Relaxed structures from a DFT study of these cases:
- HfI4 adsorbed on a full inhibitor layer of acetylacetone (enol) (bound by Hacac → C5H7O2* + ½ H2; 2.5 per nm²) on bare Ru(0001)
- the reaction HfI4 → HfI3* + I* at a full inhibitor layer of acetylacetone (enol) (bound by Hacac → C5H7O2* + ½ H2; 2.5 per nm²) on bare Ru(0001)
- HfI4 adsorbed on a full inhibitor layer of acetylacetone (enol) (bound by Hacac → C5H7O2* + ½ H2; 2.5 per nm²), less one molecule per cell, on bare Ru(0001)
- the reaction HfI4 → HfI3* + I* at a full inhibitor layer of acetylacetone (enol) (bound by Hacac → C5H7O2* + ½ H2; 2.5 per nm²), less one molecule per cell, on bare Ru(0001)

They can include metastable forms and reference structures, such as a clean host or a free molecule. Learned potentials proposed many of the starting structures, and made any amorphous part.

A slab (C15H21HfI4O6Ru100), relaxed in r2SCAN+rVV10 with the first 50 atoms held:
147
Lattice="13.485 0 0 -6.7425 11.6784 0 0 0 25" pbc="T T F"
Ru 0 1.557 6
Ru 2.697 1.557 6
Ru 5.394 1.557 6
Ru 8.091 1.557 6
Ru 10.788 1.557 6
Ru -1.349 3.893 6
Ru 1.348 3.893 6
Ru 4.045 3.893 6
Ru 6.742 3.893 6
Ru 9.439 3.893 6
Ru -2.697 6.229 6
Ru 0 6.229 6
Ru 2.697 6.229 6
Ru 5.394 6.229 6
Ru 8.091 6.229 6
Ru -4.046 8.564 6
Ru -1.349 8.564 6
Ru 1.348 8.564 6
Ru 4.045 8.564 6
Ru 6.742 8.564 6
Ru -5.394 10.9 6
Ru -2.697 10.9 6
Ru 0 10.9 6
Ru 2.697 10.9 6
Ru 5.394 10.9 6
Ru 1.348 0.779 8.126
Ru 4.045 0.779 8.126
Ru 6.742 0.779 8.126
Ru 9.439 0.779 8.126
Ru 12.136 0.779 8.126
Ru 0 3.114 8.126
Ru 2.697 3.114 8.126
Ru 5.394 3.114 8.126
Ru 8.091 3.114 8.126
Ru 10.788 3.114 8.126
Ru -1.349 5.45 8.126
Ru 1.348 5.45 8.126
Ru 4.045 5.45 8.126
Ru 6.742 5.45 8.126
Ru 9.439 5.45 8.126
Ru -2.697 7.786 8.126
Ru 0 7.786 8.126
Ru 2.697 7.786 8.126
Ru 5.394 7.786 8.126
Ru 8.091 7.786 8.126
Ru -4.046 10.121 8.126
Ru -1.349 10.121 8.126
Ru 1.348 10.121 8.126
Ru 4.045 10.121 8.126
Ru 6.742 10.121 8.126
Ru -0.003 1.57 10.238
Ru 1.351 3.882 10.228
Ru 4.05 3.893 10.233
Ru 9.447 3.896 10.246
Ru -0.004 6.245 10.244
Ru -1.332 8.567 10.242
Ru -5.383 10.881 10.231
Ru -2.719 10.9 10.237
Ru 0.013 10.913 10.249
Ru 2.704 10.912 10.238
Ru 5.386 10.904 10.249
Ru 2.687 1.566 10.272
Ru 5.382 1.567 10.272
Ru 8.096 1.553 10.26
Ru 10.777 1.568 10.26
Ru -1.358 3.896 10.26
Ru 6.753 3.892 10.261
Ru -2.703 6.228 10.251
Ru 2.719 6.228 10.251
Ru 5.396 6.231 10.252
Ru 8.096 6.217 10.258
Ru -4.044 8.558 10.251
Ru 1.366 8.573 10.274
Ru 4.043 8.565 10.257
Ru 6.753 8.556 10.259
Ru 1.262 0.744 12.325
Ru 6.715 0.788 12.297
Ru 12.118 0.766 12.292
Ru 0.017 3.125 12.328
Ru 5.363 3.106 12.312
Ru 8.106 3.128 12.298
Ru 10.798 3.129 12.29
Ru 2.694 3.156 12.324
Ru 6.736 5.44 12.301
Ru -1.34 5.451 12.284
Ru 1.343 5.456 12.275
Ru 9.448 5.497 12.347
Ru -2.641 7.798 12.289
Ru 0.014 7.801 12.274
Ru 5.414 7.824 12.283
Ru 8.126 7.751 12.313
Ru -4.047 10.111 12.297
Ru -1.362 10.137 12.264
Ru 4.05 10.13 12.276
Ru 6.723 10.103 12.284
Ru 4.063 0.769 12.37
Ru 4.026 5.416 12.368
Ru 2.712 7.807 12.354
Ru 1.32 10.111 12.353
Ru 9.479 0.836 12.461
H 8.402 7.493 14.213
H 5.492 2.611 14.327
C 8.997 6.501 14.253
O 6.844 0.754 14.408
Hf 2.402 1.729 14.364
C 9.4 1.924 14.446
O 6.431 5.44 14.413
O -2.471 7.719 14.418
H 7.493 2.072 14.545
O 8.259 2.755 14.465
I 0.021 4.734 14.528
C 5.264 4.818 14.529
H 5.995 6.835 14.549
C 4.09 6.997 14.452
O 5.316 7.619 14.478
C 2.969 7.856 14.521
C 0.927 10.2 14.517
C 1.146 11.607 14.466
C 9.206 0.517 14.587
H 10.727 3.611 14.633
C 4.06 5.572 14.568
I 6.641 11.548 14.634
I -2.845 10.881 14.671
H 8.375 5.811 14.814
H -0.083 9.923 14.803
C -3.26 6.836 14.94
H 3.247 8.839 14.888
H 3.165 5.115 14.97
H 2.067 7.439 14.961
H 1.681 9.639 15.045
H 3.255 11.599 15.031
H 11.448 2.046 15.111
C 10.536 2.636 15.108
C 5.326 3.43 15.07
H -1.302 7.806 15.521
H 4.411 3.18 15.612
H 6.175 3.37 15.755
H 10.247 2.864 16.142
C -2.907 6.249 16.186
O -0.917 7.504 16.394
H 9.912 5.519 16.624
C -1.76 6.591 16.858
I 2.069 2.524 17.077
H -0.376 5.476 18.001
C -1.336 5.982 18.141
H -2.068 5.265 18.504
H -1.181 6.761 18.891

A slab (C15H21HfI4O6Ru100), relaxed in r2SCAN+rVV10 with the first 50 atoms held:
147
Lattice="13.485 0 0 -6.7425 11.6784 0 0 0 25" pbc="T T F"
Ru 0 1.557 6
Ru 2.697 1.557 6
Ru 5.394 1.557 6
Ru 8.091 1.557 6
Ru 10.788 1.557 6
Ru -1.349 3.893 6
Ru 1.348 3.893 6
Ru 4.045 3.893 6
Ru 6.742 3.893 6
Ru 9.439 3.893 6
Ru -2.697 6.229 6
Ru 0 6.229 6
Ru 2.697 6.229 6
Ru 5.394 6.229 6
Ru 8.091 6.229 6
Ru -4.046 8.564 6
Ru -1.349 8.564 6
Ru 1.348 8.564 6
Ru 4.045 8.564 6
Ru 6.742 8.564 6
Ru -5.394 10.9 6
Ru -2.697 10.9 6
Ru 0 10.9 6
Ru 2.697 10.9 6
Ru 5.394 10.9 6
Ru 1.348 0.779 8.126
Ru 4.045 0.779 8.126
Ru 6.742 0.779 8.126
Ru 9.439 0.779 8.126
Ru 12.136 0.779 8.126
Ru 0 3.114 8.126
Ru 2.697 3.114 8.126
Ru 5.394 3.114 8.126
Ru 8.091 3.114 8.126
Ru 10.788 3.114 8.126
Ru -1.349 5.45 8.126
Ru 1.348 5.45 8.126
Ru 4.045 5.45 8.126
Ru 6.742 5.45 8.126
Ru 9.439 5.45 8.126
Ru -2.697 7.786 8.126
Ru 0 7.786 8.126
Ru 2.697 7.786 8.126
Ru 5.394 7.786 8.126
Ru 8.091 7.786 8.126
Ru -4.046 10.121 8.126
Ru -1.349 10.121 8.126
Ru 1.348 10.121 8.126
Ru 4.045 10.121 8.126
Ru 6.742 10.121 8.126
Ru 2.691 1.555 10.24
Ru 5.395 1.564 10.229
Ru 10.792 1.552 10.247
Ru 1.354 3.897 10.247
Ru 2.709 6.22 10.246
Ru 5.396 6.229 10.241
Ru 1.35 8.566 10.241
Ru 0.014 10.916 10.228
Ru 2.718 10.901 10.216
Ru 8.098 1.547 10.253
Ru -0.004 1.552 10.253
Ru -1.348 3.888 10.253
Ru 4.043 3.899 10.251
Ru 6.741 3.893 10.257
Ru 9.44 3.896 10.254
Ru -2.71 6.225 10.251
Ru 0.01 6.215 10.253
Ru 8.09 6.239 10.261
Ru -4.051 8.555 10.257
Ru -1.355 8.565 10.256
Ru 4.045 8.557 10.268
Ru 6.744 8.566 10.28
Ru -5.404 10.897 10.256
Ru -2.7 10.902 10.256
Ru 5.383 10.903 10.255
Ru -0.006 7.774 12.249
Ru 1.33 0.781 12.307
Ru 4.046 0.791 12.294
Ru 6.753 0.779 12.328
Ru 12.137 0.769 12.297
Ru -0.032 3.104 12.277
Ru 2.701 3.09 12.293
Ru 5.423 3.093 12.267
Ru 8.08 3.102 12.315
Ru 10.836 3.095 12.276
Ru -1.335 5.424 12.272
Ru 6.744 5.428 12.282
Ru 9.479 5.42 12.347
Ru -2.654 7.768 12.291
Ru 2.67 7.816 12.3
Ru 5.374 7.785 12.322
Ru -4.025 10.117 12.287
Ru -1.305 10.135 12.296
Ru 1.308 10.103 12.286
Ru 4.051 10.141 12.287
Ru 6.687 10.148 12.306
Ru 4.082 5.389 12.439
Ru 1.303 5.461 12.356
Ru 8.071 7.823 12.427
Ru 9.448 0.806 12.468
C 0.17 10.315 14.126
H -0.959 10.171 14.245
C 7.246 0.079 14.281
C 4.82 5.896 14.426
O 2.559 7.623 14.402
O -2.73 7.698 14.398
O -4.089 9.775 14.435
C 8.701 0.314 14.47
C 9.235 1.629 14.488
O 8.283 2.711 14.502
H 6.89 5.168 14.464
C 3.481 5.425 14.538
C 9.81 5.513 14.515
C 1.006 5.799 14.529
C 2.331 6.31 14.455
C -3.82 6.933 14.464
O 5.051 7.296 14.503
C 8.237 8.993 14.459
H -3.33 9.093 14.532
I 2.689 1.506 14.561
C 8.377 7.587 14.58
H 4.111 7.679 14.587
H 6.823 10.649 14.554
H 7.424 2.323 14.761
H -2.681 5.194 14.823
H 0.24 6.522 14.804
H 10.948 2.879 14.909
H 3.316 4.436 14.948
H 0.597 9.605 14.851
H 0.882 4.817 14.977
H 9.01 4.948 14.983
C 5.939 5.107 15.03
H 7.56 7.046 15.036
H 2.532 11.22 14.983
H 5.662 4.052 15.076
C 7.104 9.729 15.099
H 6.233 9.091 15.212
H 11.158 1.169 15.287
C 10.441 1.991 15.301
O 6.501 0.728 15.403
H 6.154 5.463 16.045
H 7.443 10.075 16.084
H 10.14 2.197 16.336
Hf 5.888 0.592 17.163
I -2.359 10.063 17.474
I 4.669 2.881 17.946
I 8.161 0.282 18.564

A slab (C15H21HfI4O6Ru100), relaxed in r2SCAN+rVV10 with the first 50 atoms held:
147
Lattice="13.485 0 0 -6.7425 11.6784 0 0 0 25" pbc="T T F"
Ru 0 1.557 6
Ru 2.697 1.557 6
Ru 5.394 1.557 6
Ru 8.091 1.557 6
Ru 10.788 1.557 6
Ru -1.349 3.893 6
Ru 1.348 3.893 6
Ru 4.045 3.893 6
Ru 6.742 3.893 6
Ru 9.439 3.893 6
Ru -2.697 6.229 6
Ru 0 6.229 6
Ru 2.697 6.229 6
Ru 5.394 6.229 6
Ru 8.091 6.229 6
Ru -4.046 8.564 6
Ru -1.349 8.564 6
Ru 1.348 8.564 6
Ru 4.045 8.564 6
Ru 6.742 8.564 6
Ru -5.394 10.9 6
Ru -2.697 10.9 6
Ru 0 10.9 6
Ru 2.697 10.9 6
Ru 5.394 10.9 6
Ru 1.348 0.779 8.126
Ru 4.045 0.779 8.126
Ru 6.742 0.779 8.126
Ru 9.439 0.779 8.126
Ru 12.136 0.779 8.126
Ru 0 3.114 8.126
Ru 2.697 3.114 8.126
Ru 5.394 3.114 8.126
Ru 8.091 3.114 8.126
Ru 10.788 3.114 8.126
Ru -1.349 5.45 8.126
Ru 1.348 5.45 8.126
Ru 4.045 5.45 8.126
Ru 6.742 5.45 8.126
Ru 9.439 5.45 8.126
Ru -2.697 7.786 8.126
Ru 0 7.786 8.126
Ru 2.697 7.786 8.126
Ru 5.394 7.786 8.126
Ru 8.091 7.786 8.126
Ru -4.046 10.121 8.126
Ru -1.349 10.121 8.126
Ru 1.348 10.121 8.126
Ru 4.045 10.121 8.126
Ru 6.742 10.121 8.126
Ru 2.691 1.553 10.24
Ru 10.787 1.556 10.244
Ru -1.342 3.896 10.247
Ru 4.045 3.892 10.239
Ru -2.709 6.227 10.25
Ru 2.709 6.223 10.249
Ru 5.397 6.226 10.238
Ru -1.348 8.568 10.245
Ru -5.402 10.902 10.242
Ru -2.701 10.892 10.242
Ru 2.706 10.904 10.23
Ru 8.096 1.546 10.267
Ru 0.004 1.553 10.253
Ru 5.401 1.56 10.252
Ru 1.359 3.898 10.256
Ru 6.745 3.892 10.264
Ru 9.439 3.897 10.254
Ru 0.011 6.221 10.261
Ru 8.091 6.239 10.263
Ru -4.057 8.554 10.256
Ru 1.35 8.579 10.252
Ru 4.04 8.561 10.274
Ru 6.742 8.565 10.275
Ru 0.011 10.915 10.253
Ru 5.38 10.902 10.255
Ru 1.306 0.801 12.287
Ru 4.033 0.772 12.28
Ru 6.683 0.779 12.321
Ru 12.167 0.772 12.286
Ru 0.003 3.088 12.283
Ru 2.678 3.086 12.284
Ru 5.412 3.104 12.266
Ru 8.094 3.106 12.316
Ru 10.842 3.109 12.274
Ru -1.331 5.438 12.272
Ru 6.749 5.426 12.283
Ru 9.48 5.422 12.348
Ru -2.654 7.778 12.291
Ru -0.013 7.797 12.258
Ru 2.673 7.805 12.305
Ru 5.376 7.778 12.324
Ru -4.04 10.127 12.286
Ru -1.357 10.12 12.254
Ru 4.071 10.132 12.29
Ru 6.691 10.152 12.3
Ru 9.504 0.819 12.445
Ru 4.087 5.377 12.438
Ru 1.306 5.459 12.364
Ru 8.063 7.827 12.427
Ru 1.297 10.119 12.371
C 9.457 1.685 14.44
C 4.852 5.851 14.419
O 2.6 7.545 14.401
O -2.753 7.726 14.4
O -4.124 9.797 14.434
C 9.19 0.284 14.521
O 8.38 2.63 14.528
H 6.929 5.14 14.464
C 3.518 5.362 14.54
C 9.803 5.538 14.514
C 2.363 6.232 14.46
C -3.839 6.957 14.46
O 5.072 7.253 14.5
C 8.205 9.008 14.461
H -3.362 9.12 14.536
C 0.936 9.954 14.534
C 1.142 11.346 14.451
O 6.781 0.517 14.645
H 7.567 2.095 14.629
C 1.037 5.734 14.552
H 4.124 7.62 14.585
C 8.357 7.602 14.579
H 6.824 10.677 14.637
H 11.063 3.138 14.661
I 3.532 1.454 14.813
H -2.683 5.241 14.828
H 0.279 6.461 14.839
H -0.062 9.623 14.82
H 1.736 9.334 14.918
H 3.235 11.332 14.924
H 3.37 4.372 14.956
H 0.909 4.747 14.987
H 9.014 4.966 14.993
C 5.978 5.077 15.029
H 7.543 7.055 15.032
C 10.662 2.234 15.143
H 5.714 4.021 15.091
C 7.085 9.732 15.141
H 11.463 1.494 15.157
H 6.202 9.105 15.222
H 6.188 5.447 16.041
H 7.433 10.012 16.143
H 10.387 2.505 16.17
Hf 5.838 0.521 16.476
I -2.143 9.952 17.267
I 8.192 0.237 17.829
I 5.093 2.664 17.999

A slab (C15H21HfI4O6Ru100), relaxed in r2SCAN+rVV10 with the first 50 atoms held:
147
Lattice="13.485 0 0 -6.7425 11.6784 0 0 0 25" pbc="T T F"
Ru 0 1.557 6
Ru 2.697 1.557 6
Ru 5.394 1.557 6
Ru 8.091 1.557 6
Ru 10.788 1.557 6
Ru -1.349 3.893 6
Ru 1.348 3.893 6
Ru 4.045 3.893 6
Ru 6.742 3.893 6
Ru 9.439 3.893 6
Ru -2.697 6.229 6
Ru 0 6.229 6
Ru 2.697 6.229 6
Ru 5.394 6.229 6
Ru 8.091 6.229 6
Ru -4.046 8.564 6
Ru -1.349 8.564 6
Ru 1.348 8.564 6
Ru 4.045 8.564 6
Ru 6.742 8.564 6
Ru -5.394 10.9 6
Ru -2.697 10.9 6
Ru 0 10.9 6
Ru 2.697 10.9 6
Ru 5.394 10.9 6
Ru 1.348 0.779 8.126
Ru 4.045 0.779 8.126
Ru 6.742 0.779 8.126
Ru 9.439 0.779 8.126
Ru 12.136 0.779 8.126
Ru 0 3.114 8.126
Ru 2.697 3.114 8.126
Ru 5.394 3.114 8.126
Ru 8.091 3.114 8.126
Ru 10.788 3.114 8.126
Ru -1.349 5.45 8.126
Ru 1.348 5.45 8.126
Ru 4.045 5.45 8.126
Ru 6.742 5.45 8.126
Ru 9.439 5.45 8.126
Ru -2.697 7.786 8.126
Ru 0 7.786 8.126
Ru 2.697 7.786 8.126
Ru 5.394 7.786 8.126
Ru 8.091 7.786 8.126
Ru -4.046 10.121 8.126
Ru -1.349 10.121 8.126
Ru 1.348 10.121 8.126
Ru 4.045 10.121 8.126
Ru 6.742 10.121 8.126
Ru 2.692 1.554 10.237
Ru 5.401 1.559 10.249
Ru 10.788 1.556 10.24
Ru -1.344 3.897 10.247
Ru 4.044 3.896 10.242
Ru 2.709 6.223 10.249
Ru 5.397 6.228 10.237
Ru -1.349 8.566 10.246
Ru 1.35 8.578 10.25
Ru -5.403 10.904 10.242
Ru -2.699 10.89 10.239
Ru 2.707 10.905 10.227
Ru 8.096 1.543 10.265
Ru 0.004 1.553 10.252
Ru 1.357 3.899 10.255
Ru 6.745 3.892 10.264
Ru 9.435 3.897 10.261
Ru -2.711 6.224 10.255
Ru 0.009 6.22 10.26
Ru 8.096 6.239 10.273
Ru -4.056 8.552 10.256
Ru 4.04 8.562 10.27
Ru 6.744 8.567 10.273
Ru 0.011 10.915 10.253
Ru 5.38 10.901 10.252
Ru 1.308 0.8 12.287
Ru 4.033 0.769 12.269
Ru 6.686 0.782 12.325
Ru 12.165 0.773 12.285
Ru -0.006 3.091 12.282
Ru 2.679 3.084 12.288
Ru 5.409 3.106 12.263
Ru 8.081 3.092 12.314
Ru 10.848 3.108 12.271
Ru -1.33 5.431 12.274
Ru 6.747 5.428 12.286
Ru -2.654 7.776 12.295
Ru -0.012 7.794 12.257
Ru 2.673 7.807 12.303
Ru 5.377 7.786 12.319
Ru -4.039 10.131 12.282
Ru -1.357 10.119 12.253
Ru 4.072 10.134 12.287
Ru 6.692 10.155 12.3
Ru 9.505 0.824 12.448
Ru 4.081 5.387 12.437
Ru 9.473 5.411 12.381
Ru 1.306 5.459 12.363
Ru 8.066 7.829 12.422
Ru 1.301 10.114 12.357
H 6.958 5.232 14.388
C 4.868 5.888 14.407
O 2.605 7.556 14.401
O -2.754 7.742 14.403
O -4.11 9.838 14.435
C 1.11 11.346 14.43
C 9.159 0.274 14.511
C 9.479 1.664 14.451
C 3.544 5.383 14.546
C 2.381 6.242 14.465
C -3.854 6.999 14.464
O 5.077 7.29 14.493
C 8.21 9.065 14.459
H -3.354 9.16 14.542
C 0.908 9.951 14.513
O 6.748 0.505 14.556
O 8.41 2.624 14.552
C 9.744 5.571 14.565
C 1.059 5.731 14.553
H 4.124 7.648 14.581
C 8.349 7.658 14.578
H 8.838 3.475 14.741
H 6.848 10.745 14.654
I 3.456 1.546 14.752
H 11.127 3.051 14.771
H 0.295 6.45 14.844
H -0.091 9.624 14.796
H -2.759 5.252 14.91
H 1.707 9.336 14.906
H 3.191 11.302 14.908
H 5.789 4.062 15.022
H 3.41 4.395 14.967
H 0.942 4.743 14.987
C 6.02 5.125 14.975
H 7.53 7.125 15.036
C 7.097 9.793 15.146
H 11.478 1.377 15.175
C 10.695 2.136 15.2
H 8.934 5.146 15.164
H 6.207 9.173 15.216
H 6.253 5.482 15.986
H 10.422 2.338 16.245
H 7.446 10.051 16.154
Hf 5.899 0.76 16.378
I -2.103 10.218 17.229
I 8.201 0.463 17.807
I 5.094 2.922 17.868

A slab (C15H21HfI4O6Ru100), relaxed in r2SCAN+rVV10 with the first 50 atoms held:
147
Lattice="13.485 0 0 -6.7425 11.6784 0 0 0 25" pbc="T T F"
Ru 0 1.557 6
Ru 2.697 1.557 6
Ru 5.394 1.557 6
Ru 8.091 1.557 6
Ru 10.788 1.557 6
Ru -1.349 3.893 6
Ru 1.348 3.893 6
Ru 4.045 3.893 6
Ru 6.742 3.893 6
Ru 9.439 3.893 6
Ru -2.697 6.229 6
Ru 0 6.229 6
Ru 2.697 6.229 6
Ru 5.394 6.229 6
Ru 8.091 6.229 6
Ru -4.046 8.564 6
Ru -1.349 8.564 6
Ru 1.348 8.564 6
Ru 4.045 8.564 6
Ru 6.742 8.564 6
Ru -5.394 10.9 6
Ru -2.697 10.9 6
Ru 0 10.9 6
Ru 2.697 10.9 6
Ru 5.394 10.9 6
Ru 1.348 0.779 8.126
Ru 4.045 0.779 8.126
Ru 6.742 0.779 8.126
Ru 9.439 0.779 8.126
Ru 12.136 0.779 8.126
Ru 0 3.114 8.126
Ru 2.697 3.114 8.126
Ru 5.394 3.114 8.126
Ru 8.091 3.114 8.126
Ru 10.788 3.114 8.126
Ru -1.349 5.45 8.126
Ru 1.348 5.45 8.126
Ru 4.045 5.45 8.126
Ru 6.742 5.45 8.126
Ru 9.439 5.45 8.126
Ru -2.697 7.786 8.126
Ru 0 7.786 8.126
Ru 2.697 7.786 8.126
Ru 5.394 7.786 8.126
Ru 8.091 7.786 8.126
Ru -4.046 10.121 8.126
Ru -1.349 10.121 8.126
Ru 1.348 10.121 8.126
Ru 4.045 10.121 8.126
Ru 6.742 10.121 8.126
Ru -0.004 1.57 10.239
Ru 1.353 3.883 10.229
Ru 4.05 3.893 10.232
Ru 9.449 3.895 10.245
Ru -0.002 6.244 10.246
Ru 2.721 6.225 10.247
Ru -1.333 8.567 10.242
Ru -5.382 10.882 10.232
Ru -2.719 10.9 10.237
Ru 0.013 10.914 10.248
Ru 2.703 10.912 10.24
Ru 2.685 1.566 10.272
Ru 5.381 1.566 10.27
Ru 8.096 1.552 10.26
Ru 10.776 1.569 10.259
Ru -1.358 3.895 10.261
Ru 6.754 3.888 10.255
Ru -2.702 6.228 10.251
Ru 5.392 6.232 10.253
Ru 8.101 6.219 10.254
Ru -4.043 8.559 10.251
Ru 1.365 8.573 10.274
Ru 4.043 8.558 10.258
Ru 6.751 8.554 10.26
Ru 5.387 10.904 10.25
Ru 1.259 0.743 12.328
Ru 6.711 0.793 12.296
Ru 12.115 0.768 12.292
Ru 0.018 3.127 12.33
Ru 5.364 3.109 12.3
Ru 8.105 3.129 12.297
Ru 10.797 3.129 12.291
Ru 2.693 3.16 12.326
Ru 6.746 5.443 12.28
Ru -1.338 5.452 12.284
Ru 1.348 5.459 12.277
Ru 9.448 5.497 12.345
Ru -2.644 7.798 12.291
Ru 0.015 7.801 12.275
Ru 2.708 7.813 12.35
Ru 5.412 7.816 12.296
Ru 8.127 7.751 12.308
Ru -4.047 10.112 12.297
Ru -1.363 10.139 12.263
Ru 4.049 10.128 12.276
Ru 6.724 10.103 12.28
Ru 4.061 0.771 12.37
Ru 4.045 5.397 12.42
Ru 1.314 10.114 12.353
Ru 9.476 0.839 12.465
H 8.392 7.477 14.219
C 8.996 6.493 14.256
O 6.826 0.772 14.406
Hf 2.4 1.736 14.364
H 5.467 2.643 14.374
C 5.154 4.849 14.449
O 6.387 5.486 14.422
O -2.48 7.722 14.421
O 5.333 7.653 14.42
C 9.386 1.933 14.45
H 7.478 2.09 14.549
O 8.247 2.769 14.467
I 0.014 4.741 14.528
H 6.129 6.519 14.513
C 4.116 7.098 14.458
C 2.987 7.96 14.503
C 0.898 10.215 14.514
C 1.124 11.621 14.467
C 9.187 0.526 14.59
C 4.005 5.668 14.584
I 6.632 11.544 14.626
H 10.719 3.614 14.65
I -2.856 10.888 14.672
H 8.388 5.794 14.822
H 3.271 8.957 14.831
H -0.116 9.946 14.791
C -3.263 6.837 14.945
H 3.102 5.252 15.013
H 2.089 7.563 14.973
H 3.231 11.606 15.039
H 11.434 2.043 15.119
C 10.523 2.637 15.119
C 5.249 3.489 15.06
H 1.641 9.651 15.052
H -1.305 7.813 15.523
H 4.321 3.246 15.585
H 6.065 3.496 15.788
H 10.235 2.857 16.155
C -2.909 6.256 16.194
O -0.92 7.514 16.397
H 9.911 5.527 16.635
C -1.763 6.602 16.865
I 2.028 2.503 17.081
H -0.391 5.474 18.008
C -1.34 6 18.151
H -2.081 5.3 18.527
H -1.164 6.783 18.891
